Relaxed surfaces of Rb2PdGeO4 (P42/n)

Miller indices refer to the conventional cell with roughly a = 14.7 Å, c = 6.2 Å. A slab's termination, or an adsorbate's site, needn't be the most stable one. Unless it was free, the lattice is the bulk crystal's, which may come from another functional.

A (110) slab (16 Ge, 64 O, 16 Pd and 32 Rb atoms), relaxed in r2SCAN with the first 64 atoms held:
128
Lattice="12.3563 0 0 0 20.8765 0 0 0 26.3382" pbc="T T F"
O 2.617 3.228 11.628
O 8.795 3.228 11.628
O 5.804 3.265 11.599
O 11.982 3.265 11.599
O 0.374 13.703 11.599
O 3.562 13.667 11.628
O 6.552 13.703 11.599
O 9.74 13.667 11.628
Ge 1.114 2.385 11.894
Ge 7.292 2.385 11.894
Ge 5.064 12.823 11.894
Ge 11.242 12.823 11.894
Pd 0 0 12.143
Pd 6.178 0 12.143
Pd 2.672 5.219 12.143
Pd 5.761 5.219 12.143
Pd 8.85 5.219 12.143
Pd 11.939 5.219 12.143
Pd 0 10.438 12.143
Pd 6.178 10.438 12.143
Pd 0.418 15.657 12.143
Pd 3.507 15.657 12.143
Pd 6.596 15.657 12.143
Pd 9.685 15.657 12.143
Ge 1.114 8.053 12.392
Ge 7.292 8.053 12.392
Ge 5.064 18.491 12.392
Ge 11.242 18.491 12.392
O 2.617 7.21 12.657
O 5.804 7.173 12.686
O 8.795 7.21 12.657
O 11.982 7.173 12.686
O 0.374 17.611 12.686
O 3.562 17.648 12.657
O 6.552 17.611 12.686
O 9.74 17.648 12.657
O 0.99 1.355 13.359
O 7.168 1.355 13.359
O 5.188 11.793 13.359
O 11.367 11.793 13.359
O 1.053 9.412 13.577
O 7.231 9.412 13.577
O 5.126 19.85 13.577
O 11.304 19.85 13.577
Rb 4.18 2.026 13.677
Rb 10.358 2.026 13.677
Rb 1.998 12.465 13.677
Rb 8.176 12.465 13.677
O 2.715 4.676 14.097
O 5.706 4.705 14.133
O 8.893 4.676 14.097
O 11.884 4.705 14.133
O 0.472 15.143 14.133
O 3.463 15.114 14.097
O 6.651 15.143 14.133
O 9.641 15.114 14.097
Rb 4.193 8.782 14.292
Rb 10.372 8.782 14.292
Rb 1.985 19.22 14.292
Rb 8.163 19.22 14.292
Ge 4.203 4.97 14.977
Ge 10.381 4.97 14.977
Ge 1.975 15.408 14.977
Ge 8.153 15.408 14.977
O 4.158 6.926 8.206
O 2.02 17.364 8.206
O 4.176 3.921 8.491
O 2.002 14.36 8.491
Rb 1.418 7.443 8.635
Rb 6.88 7.474 8.618
Rb 4.76 17.882 8.635
Rb 11.654 17.912 8.618
O 10.359 3.65 8.695
O 8.176 14.088 8.695
Rb 1.259 3.695 8.941
Rb 7.085 3.73 8.948
Rb 4.919 14.133 8.941
Rb 11.45 14.168 8.948
Ge 4.178 5.494 9.215
Ge 2 15.932 9.215
Ge 10.364 4.891 9.83
Ge 8.17 15.33 9.83
Rb 10.299 1.319 10.046
Rb 4.198 1.662 9.961
Rb 8.235 11.758 10.046
Rb 1.98 12.101 9.961
O 8.896 5.79 10.093
O 11.841 5.775 10.1
O 6.693 16.213 10.1
O 9.639 16.228 10.093
O 2.691 5.753 10.216
O 5.669 5.765 10.202
O 0.509 16.203 10.202
O 3.488 16.191 10.216
Rb 10.395 8.293 10.616
Rb 8.14 18.732 10.616
O 1.038 1.034 10.711
O 7.253 1.019 10.718
Rb 4.167 8.401 10.65
O 5.14 11.472 10.711
O 11.282 11.458 10.718
Rb 2.011 18.839 10.65
O 0.964 9.065 10.922
O 7.19 9.084 10.928
O 5.215 19.504 10.922
O 11.345 19.523 10.928
Rb 7.328 6.833 15.268
Rb 11.206 17.271 15.268
Rb 1.187 6.699 15.385
Rb 4.991 17.137 15.385
Rb 7.132 2.93 15.701
Rb 1.002 3.031 15.748
Rb 11.402 13.368 15.701
Rb 5.176 13.469 15.748
O 4.135 6.444 15.976
O 10.075 6.404 15.97
O 8.46 16.842 15.97
O 2.043 16.882 15.976
O 10.449 3.767 16.294
O 8.086 14.205 16.294
O 4.446 3.839 16.35
O 1.733 14.277 16.35
Pd 8.97 4.931 17.276
Pd 5.523 5.406 17.286
Pd 9.564 15.369 17.276
Pd 0.655 15.844 17.286
O 7.256 5.249 18.078
O 11.278 15.687 18.078

A (111) slab (16 Ge, 64 O, 16 Pd and 32 Rb atoms), relaxed in r2SCAN with the first 52 atoms held:
128
Lattice="16.0026 0 0 2.3852 15.8238 0 0 0 29.009" pbc="T T F"
Ge 7.764 13.239 12.103
O 3.604 11.88 12.229
Pd 10.052 15.536 12.205
O 11.698 14.374 12.445
Rb 3.336 0.685 12.459
Rb 11.332 0.843 12.533
O 2.164 9.427 12.454
Rb 9.176 3.847 12.71
Ge 14.581 9.401 12.678
Rb 10.524 11.73 12.784
Ge 2.6 5.384 12.931
O 15.053 5.352 13.187
O 8.608 1.201 13.267
O 13.624 2.946 13.275
O 14.913 11.046 13.318
O 12.133 5.161 13.388
O 4.283 5.04 13.483
O 14.377 8.113 13.836
O 7.956 13.015 13.831
Ge 13.713 4.587 14.02
Pd 15.99 6.875 14.145
Rb 5.975 2.468 14.347
O 1.643 5.673 14.36
Rb 11.677 7.863 14.36
Rb 3.681 8.029 14.411
Rb 7.332 10.36 14.398
Rb 17.517 11.025 14.611
Rb 5.166 13.355 14.598
Rb 13.173 13.521 14.649
O 7.204 15.711 14.649
Rb 0.487 3.093 14.662
Pd 8.859 14.51 14.864
Ge 8.751 0.974 14.989
O 16.894 8.369 15.178
O 10.472 13.271 15.173
O 2.178 0.52 15.526
O 10.332 0.4 15.621
O 8.841 2.615 15.734
O 13.856 4.36 15.742
O 9.937 10.339 15.691
O 7.411 0.209 15.822
Ge 3.862 0.176 16.077
Rb 14.326 9.655 16.225
Rb 13.288 1.714 16.298
Ge 10.269 11.984 16.331
Rb 11.132 4.718 16.476
Rb 3.126 4.875 16.549
O 13.152 7.01 16.564
O 6.683 11.958 16.555
Pd 14.798 5.849 16.803
O 5.243 9.504 16.78
Ge 17.085 8.146 16.906
O 11.211 3.045 7.823
Rb 8.488 3.435 7.848
Rb 12.31 0.524 8.331
O 7.113 1.734 9.419
Ge 11.252 3.237 9.523
Rb 9.739 11.96 9.488
Rb 7.291 15.426 9.515
O 3.071 10.032 9.843
Pd 8.803 0.766 9.912
O 12.814 15.39 9.971
Rb 4.571 7.629 10.1
O 9.746 2.562 10.216
O 4.456 2.401 10.328
O 12.681 2.476 10.336
O 11.369 4.786 10.407
O 12.238 12.385 10.446
Rb 16.643 11.394 10.52
Ge 6.154 2.194 10.815
Ge 12.684 14.002 11.037
Rb 15.64 3.501 11.148
Rb 13.176 6.92 11.129
O 9.093 14.025 11.216
O 15.498 8.945 11.258
O 7.693 11.582 11.44
Ge 3.447 10.246 11.496
O 6.413 3.714 11.668
Pd 17.136 7.905 11.684
O 14.286 13.59 11.69
O 6.141 13.784 11.654
Pd 12.432 3.823 11.844
O 2.716 6.728 11.814
Pd 5.611 11.727 11.771
O 6.039 0.832 11.941
Pd 4.349 3.786 11.858
Pd 13.59 11.677 11.862
O 5.122 9.746 11.956
O 2.284 3.823 12.13
O 12.908 9.751 12.113
O 4.178 1.738 16.879
O 11.941 11.634 16.896
O 16.425 4.729 17.068
Pd 11.259 9.707 17.147
O 3.725 11.638 17.053
Pd 10.032 1.738 17.165
Pd 2.112 1.775 17.151
Pd 3.236 9.657 17.238
O 6.131 14.656 17.195
O 16.051 1.847 17.341
O 10.564 7.794 17.319
Pd 7.713 13.479 17.325
O 2.706 7.601 17.355
Ge 5.399 11.139 17.513
O 17.157 9.802 17.569
O 15.756 7.36 17.793
O 9.351 12.44 17.751
Rb 6.825 2.06 17.861
Rb 11.674 14.464 17.88
Ge 12.166 7.382 17.972
Ge 16.31 3.367 18.194
Rb 8.207 9.991 18.489
O 11.095 0.775 18.602
O 12.611 8.999 18.563
O 9.783 3.085 18.673
O 2.006 3.16 18.681
O 12.718 2.999 18.793
Rb 4.276 13.755 18.909
O 12.035 5.995 19.038
Pd 13.662 4.795 19.097
O 5.776 11.353 19.166
Ge 11.213 2.324 19.486
Rb 1.556 5.958 19.494
Rb 15.11 9.425 19.521
O 15.351 3.827 19.59
Rb 10.154 5.037 20.678
Rb 13.976 2.125 21.161
O 11.253 2.516 21.186

A (110) slab (8 Ge, 32 O, 8 Pd and 16 Rb atoms), relaxed in r2SCAN with the first 32 atoms held:
64
Lattice="6.1781 0 0 0 20.8765 0 0 0 25.3118" pbc="T T F"
O 0.99 9.083 10.926
O 5.188 19.522 10.926
O 2.617 3.228 11.628
O 5.804 3.265 11.599
O 0.374 13.703 11.599
O 3.562 13.667 11.628
Ge 1.114 2.385 11.894
Ge 5.064 12.823 11.894
Pd 0 0 12.143
Pd 2.672 5.219 12.143
Pd 5.761 5.219 12.143
Pd 0 10.438 12.143
Pd 0.418 15.657 12.143
Pd 3.507 15.657 12.143
Ge 1.114 8.053 12.392
Ge 5.064 18.491 12.392
O 2.617 7.21 12.657
O 5.804 7.173 12.686
O 0.374 17.611 12.686
O 3.562 17.648 12.657
O 0.99 1.355 13.359
O 5.188 11.793 13.359
O 1.053 9.412 13.577
O 5.126 19.85 13.577
Rb 4.18 2.026 13.677
Rb 1.998 12.465 13.677
O 2.715 4.676 14.097
O 5.706 4.705 14.133
O 0.472 15.143 14.133
O 3.463 15.114 14.097
Rb 4.193 8.782 14.292
Rb 1.985 19.22 14.292
O 4.208 6.894 8.225
O 1.971 17.332 8.225
O 4.196 3.905 8.527
O 1.982 14.343 8.527
Rb 1.058 7.39 8.569
Rb 5.12 17.828 8.569
Rb 1.097 3.762 8.9
Rb 5.081 14.201 8.9
Ge 4.193 5.476 9.229
Ge 1.985 15.914 9.229
Rb 4.21 1.636 9.894
Rb 1.968 12.075 9.894
O 2.704 5.758 10.237
O 5.683 5.757 10.241
O 0.495 16.195 10.241
O 3.474 16.197 10.237
Rb 4.163 8.454 10.51
Rb 2.016 18.892 10.51
O 1.047 1.03 10.722
O 5.131 11.468 10.722
Ge 4.198 4.97 14.983
Ge 1.98 15.409 14.983
Rb 1.106 6.711 15.312
Rb 5.072 17.149 15.312
Rb 1.086 3.026 15.645
Rb 5.092 13.465 15.645
O 4.173 6.477 15.951
O 2.006 16.915 15.951
O 4.183 3.756 16.314
O 1.995 14.194 16.314
Pd 4.137 5.3 17.702
Pd 2.041 15.738 17.702

A (001) slab (16 Ge, 64 O, 16 Pd and 32 Rb atoms), relaxed in r2SCAN with the first 64 atoms held:
128
Lattice="14.7619 0 0 0 14.7619 0 0 0 30.4004" pbc="T T F"
Ge 9.244 1.511 12.542
Ge 12.899 5.87 12.542
Rb 12.244 0.348 12.564
Rb 0.348 2.691 12.551
Rb 7.032 4.69 12.551
Rb 9.899 7.033 12.564
O 13.022 7.67 12.603
O 9.121 14.473 12.603
O 7.479 1.818 12.666
O 14.664 5.563 12.666
O 5.462 10.028 13.183
Pd 3.69 11.071 13.238
O 1.919 12.115 13.183
O 2.693 9.305 13.282
O 4.688 12.837 13.282
Pd 7.381 0 13.656
Pd 0 7.381 13.656
O 10.074 1.924 14.03
O 12.069 5.457 14.03
O 12.843 2.647 14.128
Pd 11.071 3.69 14.073
O 9.3 4.734 14.128
O 0.098 9.199 14.645
O 7.283 12.944 14.645
O 5.641 0.289 14.708
O 1.74 7.092 14.708
Rb 4.863 7.729 14.747
Rb 2.518 14.414 14.747
Ge 1.863 8.892 14.77
Rb 7.729 10.072 14.76
Rb 14.413 12.071 14.76
Ge 5.518 13.251 14.77
Ge 13.251 1.863 15.631
Ge 8.892 5.518 15.631
Rb 12.071 7.729 15.64
Rb 10.072 14.413 15.64
O 0.289 1.74 15.692
Rb 7.729 2.518 15.654
Rb 14.414 4.863 15.654
O 7.092 5.641 15.692
O 12.944 0.098 15.755
O 9.199 7.283 15.755
O 2.647 9.3 16.272
Pd 3.69 11.071 16.327
O 4.734 12.843 16.272
O 5.457 10.074 16.371
O 1.924 12.069 16.371
Pd 0 0 16.745
Pd 7.381 7.381 16.745
O 12.837 2.693 17.119
O 9.305 4.688 17.119
O 10.028 1.919 17.217
Pd 11.071 3.69 17.162
O 12.115 5.462 17.217
O 5.563 7.479 17.734
O 1.818 14.664 17.734
Rb 4.69 0.348 17.849
Rb 2.691 7.032 17.849
O 7.67 9.121 17.797
Rb 0.348 9.899 17.836
Rb 7.033 12.244 17.836
O 14.473 13.022 17.797
Ge 5.87 9.244 17.859
Ge 1.511 12.899 17.859
Rb 10.615 1.765 8.198
Rb 11.528 5.616 8.198
O 12.924 3.181 8.337
O 9.218 4.2 8.337
Ge 13.417 2.115 9.607
Ge 8.726 5.266 9.607
O 13.001 0.397 9.689
O 9.141 6.984 9.689
Rb 7.449 2.524 9.772
Rb 14.694 4.857 9.772
O 0.422 1.946 9.857
O 6.959 5.435 9.857
O 5.617 10.6 10.447
O 1.764 11.543 10.447
Pd 0.049 0.065 10.604
Pd 7.332 7.316 10.604
Pd 3.69 11.071 10.652
O 10.037 1.921 11.041
O 12.105 5.459 11.041
Pd 11.071 3.69 11.131
O 12.888 2.837 11.157
O 9.254 4.544 11.157
Rb 2.854 7.452 11.412
Rb 4.527 14.69 11.412
O 5.477 7.675 11.465
O 1.904 14.468 11.465
Ge 5.992 9.366 11.635
Ge 1.389 12.777 11.635
O 7.745 9.101 11.674
Rb 14.398 10.049 11.666
Rb 7.745 12.094 11.666
O 14.398 13.042 11.674
Rb 10.049 7.745 18.734
O 13.042 7.745 18.726
O 9.101 14.398 18.726
Rb 12.094 14.398 18.734
Ge 9.366 1.389 18.766
Ge 12.777 5.992 18.766
O 7.675 1.904 18.935
O 14.468 5.477 18.935
Rb 14.69 2.854 18.988
Rb 7.452 4.527 18.988
O 2.837 9.254 19.244
O 4.544 12.888 19.244
Pd 3.69 11.071 19.27
O 5.459 10.037 19.359
O 1.921 12.105 19.359
Pd 11.071 3.69 19.748
Pd 7.316 0.049 19.797
Pd 0.065 7.332 19.797
O 10.6 1.764 19.954
O 11.543 5.617 19.954
O 5.435 0.422 20.544
O 1.946 6.959 20.544
Rb 4.857 7.449 20.628
Rb 2.524 14.694 20.628
O 0.397 9.141 20.711
O 6.984 13.001 20.711
Ge 2.115 8.726 20.793
Ge 5.266 13.417 20.793
O 3.181 9.218 22.063
O 4.2 12.924 22.063
Rb 5.616 10.615 22.202
Rb 1.765 11.528 22.202

A (101) slab (16 Ge, 64 O, 16 Pd and 32 Rb atoms), relaxed in r2SCAN with the first 79 atoms held:
128
Lattice="14.7619 0 0 0 16.0026 0 0 0 31.0389" pbc="T T F"
Rb 9.899 4.871 12.246
Ge 5.87 7.251 12.208
O 7.67 7.162 12.311
O 4.734 11.184 12.281
Rb 10.072 12.877 12.258
O 12.843 0.221 12.497
O 1.924 10.432 12.489
O 14.664 3.475 12.72
Ge 12.899 3.807 12.715
Pd 3.69 9.529 12.915
O 5.641 13.824 12.872
O 10.074 15.595 12.866
O 5.563 5.671 13.004
Rb 2.691 5.215 13.07
Rb 2.518 13.222 13.082
Rb 7.032 2.714 13.162
O 5.457 8.592 13.259
Ge 5.518 12.141 13.51
O 2.647 7.916 13.649
O 7.283 11.905 13.743
Rb 0.348 0.87 13.934
Pd 7.381 5.963 13.954
Rb 14.413 11.056 13.974
Pd 7.381 13.964 13.954
O 7.479 0.021 14.165
O 12.115 4.01 14.259
Ge 9.244 15.788 14.398
O 9.305 3.334 14.649
Rb 7.729 9.212 14.746
Rb 12.071 6.711 14.838
Rb 12.244 14.707 14.826
O 9.199 6.255 14.905
Pd 11.071 2.397 14.994
O 4.688 12.333 15.042
O 9.121 14.104 15.037
Ge 1.863 8.119 15.193
O 0.098 8.451 15.189
O 12.837 1.494 15.419
O 1.919 11.705 15.412
O 10.028 0.742 15.627
O 7.092 4.764 15.597
Ge 8.892 4.675 15.701
Rb 4.863 7.055 15.663
Rb 4.69 15.052 15.651
Pd 3.69 10.721 15.764
Rb 14.414 4.062 15.933
O 1.74 6.483 15.944
O 1.818 14.685 15.928
O 5.462 9.779 16.218
O 2.693 9.075 16.406
Ge 1.511 13.009 16.495
O 14.473 13.145 16.505
Rb 7.729 1.898 16.838
Pd 0 7.156 16.804
Rb 7.033 12.413 16.769
Pd 0 15.157 16.804
O 0.289 1.166 17.103
Ge 13.251 1.303 17.112
O 12.069 5.236 17.202
O 9.3 4.532 17.39
O 13.022 7.828 17.663
Rb 0.348 10.249 17.675
O 12.944 15.629 17.679
Pd 11.071 3.59 17.843
Rb 9.899 7.256 17.945
Ge 5.87 9.636 17.907
O 7.67 9.547 18.01
O 4.734 13.569 17.98
Rb 10.072 15.262 17.957
O 12.843 2.606 18.196
O 1.924 12.817 18.188
O 14.664 5.86 18.419
Ge 12.899 6.192 18.414
O 5.641 0.207 18.571
O 10.074 1.978 18.566
Pd 3.69 11.914 18.614
O 5.563 8.056 18.703
Rb 2.691 7.6 18.769
Rb 2.518 15.607 18.781
O 2.293 5.9 7.739
Rb 0.526 8.11 7.774
Rb 4.879 6.025 8.381
Ge 1.789 5.637 9.355
O 0.142 6.252 9.716
O 12.514 15.419 9.769
Rb 13.987 1.778 9.896
O 1.857 9.243 9.854
O 1.578 4.082 10.201
Rb 4.226 13.091 10.204
O 3.003 6.401 10.447
Pd 3.565 8.329 10.397
O 1.726 12.281 10.35
O 5.466 7.638 10.551
Ge 1.359 10.621 10.834
O 14.366 10.716 11.006
Pd 14.728 4.838 11.162
Rb 6.994 9.971 11.208
Pd 14.618 12.781 11.181
Ge 13.139 14.945 11.265
O 0.176 14.762 11.453
O 11.933 2.872 11.587
Rb 0.06 7.907 11.949
O 12.799 13.308 11.984
O 13.009 5.497 12.129
Pd 11.128 1.201 12.316
O 5.34 10.913 19.004
Rb 7.001 4.97 19.176
Rb 0.374 3.375 19.317
Ge 5.467 14.551 19.284
O 7.24 14.237 19.36
Pd 7.393 0.259 19.636
Pd 7.383 8.29 19.636
O 7.533 2.328 19.888
O 12.119 6.247 19.973
Ge 9.249 2.053 20.124
Rb 12.055 0.723 20.368
Pd 11.018 4.618 20.496
O 9.244 8.376 20.491
O 9.242 0.334 20.574
O 9.207 5.447 20.73
O 4.559 14.302 20.702
O 7.057 7.044 21.204
Rb 6.444 12.151 21.162
O 10.274 2.926 21.268
Ge 8.795 7.003 21.553
Rb 11.641 8.252 21.797
O 9.556 6.983 23.087
Rb 9.071 4.292 23.311
